Relaxed structures: Immm CsS(011) on P63/mmc MoSe2(0001)

4 cells of CsS(011) on 12 of MoSe2(0001), with [100] along [1-210]; the film is strained by −0.5% and −3.2% in the plane and +1.7% along its normal. The learned potential PET-MAD placed the film on the substrate, for up to three pairs of terminations. DFT then relaxed up to 6 Å on each side of the interface, with the rest of the substrate held and the rest of the film rigid, and the same atoms of each slab alone.

The interface (32 Cs, 48 Mo, 32 S and 96 Se atoms), relaxed in r2SCAN+rVV10:
208
Lattice="-4.9649 -8.5995 0 9.9299 -5.733 0 0 0 60.48" pbc="T T F"
Se 3.315 -13.377 7.054
Se -1.65 -10.511 7.054
Se 1.66 -10.511 7.054
Se 4.97 -10.511 7.054
Se -3.305 -7.644 7.054
Se 0.005 -7.644 7.054
Se 3.315 -7.644 7.054
Se 6.625 -7.644 7.054
Se -1.65 -4.778 7.054
Se 1.66 -4.778 7.054
Se 4.97 -4.778 7.054
Se 0.005 -1.911 7.054
Mo 4.968 -12.422 8.709
Mo 0.003 -9.556 8.709
Mo 3.313 -9.556 8.709
Mo 6.623 -9.556 8.709
Mo -1.652 -6.689 8.709
Mo 1.658 -6.689 8.709
Mo 4.968 -6.69 8.709
Mo 8.278 -6.689 8.709
Mo 0.003 -3.823 8.709
Mo 3.313 -3.823 8.709
Mo 6.623 -3.823 8.709
Mo 1.658 -0.956 8.709
Se 1.657 -10.512 10.358
Se 4.967 -10.512 10.358
Se -3.308 -7.646 10.358
Se 0.002 -7.646 10.358
Se 3.312 -7.646 10.358
Se 6.622 -7.646 10.358
Se -1.653 -4.779 10.358
Se 1.657 -4.779 10.358
Se 4.967 -4.779 10.358
Se 8.277 -4.779 10.358
Se 0.002 -1.912 10.358
Se 3.312 -1.913 10.358
Se 4.965 -12.422 13.643
Se 0 -9.555 13.643
Se 3.31 -9.555 13.643
Se 6.62 -9.555 13.643
Se -1.655 -6.688 13.643
Se 1.655 -6.689 13.643
Se 4.965 -6.689 13.643
Se 8.275 -6.688 13.643
Se 0 -3.822 13.643
Se 3.31 -3.822 13.643
Se 6.62 -3.822 13.643
Se 1.655 -0.955 13.643
Mo 1.655 -10.511 15.302
Mo 4.965 -10.511 15.302
Mo -3.31 -7.644 15.302
Mo 0 -7.644 15.302
Mo 3.31 -7.644 15.302
Mo 6.62 -7.644 15.302
Mo -1.655 -4.777 15.302
Mo 1.655 -4.777 15.302
Mo 4.965 -4.777 15.302
Mo 8.275 -4.778 15.302
Mo 0 -1.911 15.302
Mo 3.31 -1.911 15.302
Se 4.965 -12.422 16.961
Se 0 -9.555 16.961
Se 3.31 -9.555 16.961
Se 6.62 -9.555 16.961
Se -1.655 -6.688 16.961
Se 1.655 -6.689 16.961
Se 4.965 -6.689 16.961
Se 8.275 -6.688 16.961
Se 0 -3.822 16.961
Se 3.31 -3.822 16.961
Se 6.62 -3.822 16.961
Se 1.655 -0.955 16.961
Se 1.655 -10.511 20.205
Se 4.965 -10.511 20.205
Se -3.31 -7.644 20.205
Se 0 -7.644 20.205
Se 3.31 -7.644 20.205
Se 6.62 -7.644 20.205
Se -1.655 -4.777 20.205
Se 1.655 -4.777 20.205
Se 4.965 -4.777 20.205
Se 8.275 -4.778 20.205
Se 0 -1.911 20.205
Se 3.31 -1.911 20.205
Mo 4.965 -12.422 21.865
Mo 0 -9.555 21.865
Mo 3.31 -9.555 21.865
Mo 6.62 -9.555 21.865
Mo -1.655 -6.688 21.865
Mo 1.655 -6.689 21.865
Mo 4.965 -6.689 21.865
Mo 8.275 -6.688 21.865
Mo 0 -3.822 21.865
Mo 3.31 -3.822 21.865
Mo 6.62 -3.822 21.865
Mo 1.655 -0.955 21.865
Se 1.655 -10.511 23.524
Se 4.965 -10.511 23.524
Se -3.31 -7.644 23.524
Se 0 -7.644 23.524
Se 3.31 -7.644 23.524
Se 6.62 -7.644 23.524
Se -1.655 -4.777 23.524
Se 1.655 -4.777 23.524
Se 4.965 -4.777 23.524
Se 8.275 -4.778 23.524
Se 0 -1.911 23.524
Se 3.31 -1.911 23.524
Se 1.658 -12.421 26.779
Se 4.97 -12.419 26.776
Se -3.304 -9.555 26.781
Se 0.001 -9.554 26.783
Se 3.314 -9.554 26.779
Se 6.625 -9.549 26.782
Se -1.65 -6.688 26.78
Se 1.658 -6.691 26.777
Se 4.971 -6.689 26.781
Se 8.276 -6.692 26.782
Se 0.003 -3.82 26.78
Se 3.317 -3.816 26.78
Mo -1.651 -10.506 28.445
Mo 1.657 -10.507 28.437
Mo 4.973 -10.507 28.437
Mo -3.306 -7.643 28.434
Mo 0.002 -7.646 28.441
Mo 3.315 -7.641 28.435
Mo 6.621 -7.643 28.448
Mo -1.654 -4.777 28.438
Mo 1.664 -4.778 28.432
Mo 4.967 -4.779 28.437
Mo 8.281 -4.78 28.433
Mo 0.005 -1.906 28.438
Se 1.668 -12.422 30.083
Se 4.962 -12.417 30.085
Se -3.308 -9.552 30.101
Se 0.006 -9.554 30.106
Se 3.317 -9.559 30.088
Se 6.623 -9.556 30.104
Se -1.649 -6.686 30.094
Se 1.655 -6.682 30.088
Se 4.965 -6.686 30.104
Se 8.279 -6.684 30.1
Se 0.013 -3.828 30.08
Se 3.309 -3.822 30.094
Cs 2.768 -8.036 33.39
Cs -3.413 -7.336 33.372
Cs 5.206 -3.749 33.409
Cs -0.993 -2.975 33.423
S 3.492 -11.351 33.923
S -0.203 -6.286 33.941
S 5.987 -7.04 33.987
S 2.266 -2.025 33.974
S 2.338 -10.673 35.549
S 4.809 -6.37 35.595
S -1.379 -5.634 35.561
S 1.107 -1.328 35.585
Cs 5.568 -9.688 36.14
Cs -0.611 -8.931 36.136
Cs 8.061 -5.362 36.147
Cs 1.854 -4.64 36.156
Cs 2.422 -10.716 39.071
Cs 4.904 -6.416 39.071
Cs -1.302 -5.699 39.071
Cs 1.181 -1.399 39.071
S 5.67 -9.748 39.705
S -0.537 -9.031 39.705
S 8.152 -5.448 39.705
S 1.946 -4.731 39.705
S 4.453 -8.985 41.253
S -1.753 -8.268 41.253
S 6.936 -4.685 41.253
S 0.73 -3.968 41.253
Cs 5.216 -12.321 41.885
Cs 7.698 -8.021 41.885
Cs 1.492 -7.304 41.885
Cs 3.974 -3.005 41.885
Cs 4.606 -9.11 44.819
Cs -1.6 -8.393 44.819
Cs 7.089 -4.81 44.819
Cs 0.883 -4.094 44.819
S 5.372 -12.442 45.453
S 7.854 -8.143 45.453
S 1.648 -7.426 45.453
S 4.13 -3.126 45.453
S 4.155 -11.679 47.001
S 6.638 -7.38 47.001
S 0.431 -6.663 47.001
S 2.914 -2.363 47.001
Cs 1.194 -9.999 47.633
Cs 3.676 -5.699 47.633
Cs -2.53 -4.982 47.633
Cs -0.047 -0.683 47.633
Cs 4.282 -11.8 50.563
Cs 6.765 -7.5 50.563
Cs 0.559 -6.784 50.563
Cs 3.041 -2.484 50.563
S 1.317 -10.087 51.155
S 3.8 -5.787 51.155
S -2.406 -5.071 51.155
S 0.076 -0.771 51.155
S 6.335 -10.122 52.77
S 0.128 -9.406 52.77
S 8.817 -5.822 52.77
S 2.611 -5.106 52.77
Cs 3.341 -8.387 53.364
Cs -2.865 -7.67 53.364
Cs 5.824 -4.087 53.364
Cs -0.382 -3.37 53.364

The strained slab of Immm CsS(011) alone (32 Cs and 32 S atoms), relaxed in r2SCAN+rVV10:
64
Lattice="-4.9649 -8.5995 0 9.9299 -5.733 0 0 0 33.6" pbc="T T F"
Cs 2.834 -8.086 6.808
Cs -3.373 -7.369 6.808
Cs 5.317 -3.786 6.806
Cs -0.888 -3.067 6.806
S 3.566 -11.376 7.377
S 6.049 -7.076 7.375
S -0.158 -6.357 7.375
S 2.327 -2.059 7.377
S 2.373 -10.687 8.981
S 4.856 -6.386 8.979
S -1.35 -5.668 8.979
S 1.134 -1.37 8.981
Cs 5.617 -9.691 9.597
Cs -0.588 -8.972 9.597
Cs 8.101 -5.393 9.597
Cs 1.894 -4.676 9.597
Cs 2.493 -10.757 12.51
Cs 4.976 -6.457 12.51
Cs -1.23 -5.741 12.51
Cs 1.252 -1.441 12.51
S 5.741 -9.79 13.144
S -0.465 -9.073 13.144
S 8.224 -5.49 13.144
S 2.017 -4.773 13.144
S 4.525 -9.027 14.692
S -1.682 -8.31 14.692
S 7.007 -4.727 14.692
S 0.801 -4.01 14.692
Cs 5.287 -12.363 15.324
Cs 7.77 -8.063 15.324
Cs 1.564 -7.346 15.324
Cs 4.046 -3.046 15.324
Cs 4.678 -9.152 18.258
Cs -1.528 -8.435 18.258
Cs 7.16 -4.852 18.258
Cs 0.954 -4.135 18.258
S 5.443 -12.484 18.892
S 7.926 -8.184 18.892
S 1.719 -7.468 18.892
S 4.202 -3.168 18.892
S 4.227 -11.721 20.44
S 6.709 -7.421 20.44
S 0.503 -6.705 20.44
S 2.985 -2.405 20.44
Cs 1.265 -10.041 21.072
Cs 3.748 -5.741 21.072
Cs -2.458 -5.024 21.072
Cs 0.024 -0.724 21.072
Cs 4.354 -11.842 24.002
Cs 6.836 -7.542 24.002
Cs 0.63 -6.825 24.002
Cs 3.113 -2.526 24.002
S 1.389 -10.129 24.594
S 3.871 -5.829 24.594
S -2.335 -5.112 24.594
S 0.148 -0.812 24.594
S 6.406 -10.164 26.209
S 0.2 -9.447 26.209
S 8.889 -5.864 26.209
S 2.682 -5.147 26.209
Cs 3.413 -8.428 26.804
Cs -2.793 -7.712 26.804
Cs 5.895 -4.129 26.804
Cs -0.311 -3.412 26.804
